Orthorhombic La3FeC3 from first principles

The starting structure is a guess, made by putting other elements into a known structure and scaling its cell.

The DFT code relaxed the cell in PBEsol, with the DFT code's soft PAW datasets, plane waves to 420 eV, Gaussian smearing of 0.1 eV. That geometry also served for the hybrid HSE06. A copy was also relaxed with the machine-learned potential PET-OMat-S.

Computing times, on virtual CPUs of a shared AMD EPYC server
Method | k-points | One run
PBEsol | 5×5×6 | 2.1 min on 2 CPUs
r2SCAN | 5×5×6 | 67 s on 2 CPUs
HSE06 | 5×5×6 | 2.1 min on 12 CPUs
HSE03 | 5×5×6 | 93 s on 12 CPUs
PET-OMat-S | n/a | under 1 s on 1 CPU
PBEsol+DMFT (w2dynamics) | 6×6×6 | not given
One run is the wall time to compute the 14-atom cell from scratch, at fixed geometry with those k-points, plus any analysis of its bands, orbitals and charges, which differs between methods. DMFT's k-points and times are for primitive cells, which can have fewer atoms, and one run covers its bands and all the iterations of its loop.

The formation energy's elemental references include diamond-cubic C. HSE06 tends to make a metal's bands too wide and its moments too large, so a GGA is often nearer to measurement. The density of states is a broadened average over interpolated bands, and can be 20% or more from the value at the Fermi level itself. The spins were started parallel, and another order may lie lower.

data_La3FeC3
_symmetry_space_group_name_H-M 'Cmcm'
_symmetry_Int_Tables_number 63
_cell_length_a 8.639
_cell_length_b 10.587
_cell_length_c 5.435
_cell_angle_alpha 90
_cell_angle_beta 90
_cell_angle_gamma 90
loop_
_atom_site_label
_atom_site_fract_x
_atom_site_fract_y
_atom_site_fract_z
C1 0 0.1263 0.25
C2 0.1874 0.3646 0.25
Fe1 0 0.2969 0.25
La1 0 0.1121 0.75
La2 0.2971 0.1226 0.25

Property | PBEsol | HSE06 | PET-OMat-S
Formation energy (eV/atom) | −0.109 | n/a | −0.138
Spin moment per atom (μB) | 0.06 | 0.26 | n/a
Volume per atom (Å³) | 17.75 | n/a | 18.50
Bulk modulus (GPa) | 96 | n/a | 81
Density of states within 0.4 eV of E_F (states/eV per atom) | 0.65 | 0.32 | n/a
Shear modulus (GPa) | 23 | n/a | 32

It has no band gap in PBEsol, and the states at the Fermi level are mainly La d and Fe d. It has none in HSE06 or HSE03 either. Dynamical mean-field theory (PBEsol+DMFT in w2dynamics; U = 6.6 eV and J = 0.82 eV on Fe d; no 4f states) describes the paramagnet at 600 K. Such results depend on U and J. The paramagnet is a Fermi liquid. It has a mass enhancement of 1.3 and no large unscreened d moment.

At 0 K, PBEsol finds no imaginary vibration at the zone centre.